Relaxed structures: Fm-3m TiN(100) on Fm-3m Ir2P(100)

9 cells of TiN(100) on 5 of Ir2P(100), with [01-1] along [01-3]; the film is strained by −2.6% and −2.6% in the plane and +1.1% along its normal. The learned potential PET-MAD placed the film on the substrate, for up to three pairs of terminations. DFT then relaxed up to 6 Å on each side of the interface, with the rest of the substrate held and the rest of the film rigid, and the same atoms of each slab alone.

The strained slab of Fm-3m TiN(100) alone (54 N and 54 Ti atoms), relaxed in r2SCAN+rVV10:
108
Lattice="3.911 7.822 0 -7.822 3.911 0 0 0 24" pbc="T T F"
N 0.003 3.251 6.609
N -2.604 4.555 6.609
N -5.212 5.858 6.609
N 1.307 5.859 6.609
N -1.301 7.162 6.609
N -3.908 8.466 6.609
N 2.61 8.466 6.609
N 0.003 9.769 6.609
N -2.604 11.073 6.609
Ti -1.953 2.599 6.808
Ti -4.56 3.903 6.808
Ti -7.167 5.207 6.808
Ti -0.649 5.207 6.808
Ti -3.256 6.51 6.808
Ti -5.864 7.814 6.808
Ti 0.655 7.814 6.808
Ti -1.953 9.118 6.808
Ti -4.56 10.421 6.808
N -1.952 2.599 8.793
N -4.56 3.903 8.793
N -7.167 5.207 8.793
N -0.649 5.207 8.793
N -3.256 6.51 8.793
N -5.863 7.814 8.793
N 0.655 7.814 8.793
N -1.953 9.118 8.793
N -4.56 10.421 8.793
Ti 0.003 3.251 8.864
Ti -2.604 4.555 8.864
Ti -5.212 5.859 8.864
Ti 1.307 5.859 8.864
Ti -1.301 7.162 8.864
Ti -3.908 8.466 8.864
Ti 2.61 8.466 8.864
Ti 0.003 9.77 8.864
Ti -2.604 11.073 8.864
Ti -1.952 2.599 10.907
Ti -4.56 3.903 10.907
Ti -7.167 5.207 10.907
Ti -0.649 5.207 10.906
Ti -3.256 6.51 10.907
Ti -5.863 7.814 10.907
Ti 0.655 7.814 10.906
Ti -1.952 9.118 10.906
Ti -4.56 10.421 10.907
N 0.003 3.251 10.974
N -2.604 4.555 10.974
N -5.212 5.859 10.975
N 1.307 5.859 10.974
N -1.301 7.162 10.974
N -3.908 8.466 10.975
N 2.61 8.466 10.974
N 0.003 9.77 10.974
N -2.604 11.073 10.975
N -1.952 2.598 13.053
Ti 0.003 3.252 13.086
N -4.559 3.902 13.053
Ti -2.604 4.556 13.086
N -7.166 5.206 13.053
N -0.648 5.205 13.053
Ti -5.212 5.859 13.086
Ti 1.307 5.859 13.086
N -3.255 6.509 13.053
Ti -1.301 7.163 13.086
N -5.863 7.813 13.053
N 0.656 7.813 13.053
Ti -3.908 8.467 13.086
Ti 2.61 8.467 13.086
N -1.952 9.117 13.053
Ti 0.003 9.77 13.086
N -4.559 10.42 13.053
Ti -2.604 11.074 13.086
Ti -1.955 2.598 15.178
N 0.002 3.249 15.201
Ti -4.563 3.902 15.178
N -2.605 4.553 15.201
Ti -7.17 5.205 15.178
Ti -0.651 5.205 15.178
N -5.213 5.856 15.201
N 1.306 5.856 15.201
Ti -3.259 6.509 15.178
N -1.302 7.16 15.201
Ti -5.866 7.813 15.178
Ti 0.652 7.813 15.178
N -3.909 8.464 15.201
N 2.609 8.464 15.201
Ti -1.955 9.116 15.178
N 0.002 9.767 15.201
Ti -4.562 10.42 15.178
N -2.605 11.071 15.201
Ti 0.002 3.25 17.208
Ti -2.606 4.554 17.208
Ti -5.213 5.857 17.208
Ti 1.305 5.857 17.208
Ti -1.302 7.161 17.208
Ti -3.909 8.465 17.208
Ti 2.609 8.464 17.208
Ti 0.002 9.768 17.208
Ti -2.606 11.072 17.208
N -1.954 2.599 17.421
N -4.561 3.903 17.421
N -7.168 5.207 17.421
N -0.65 5.207 17.421
N -3.257 6.51 17.421
N -5.865 7.814 17.421
N 0.654 7.814 17.421
N -1.954 9.117 17.421
N -4.561 10.421 17.421
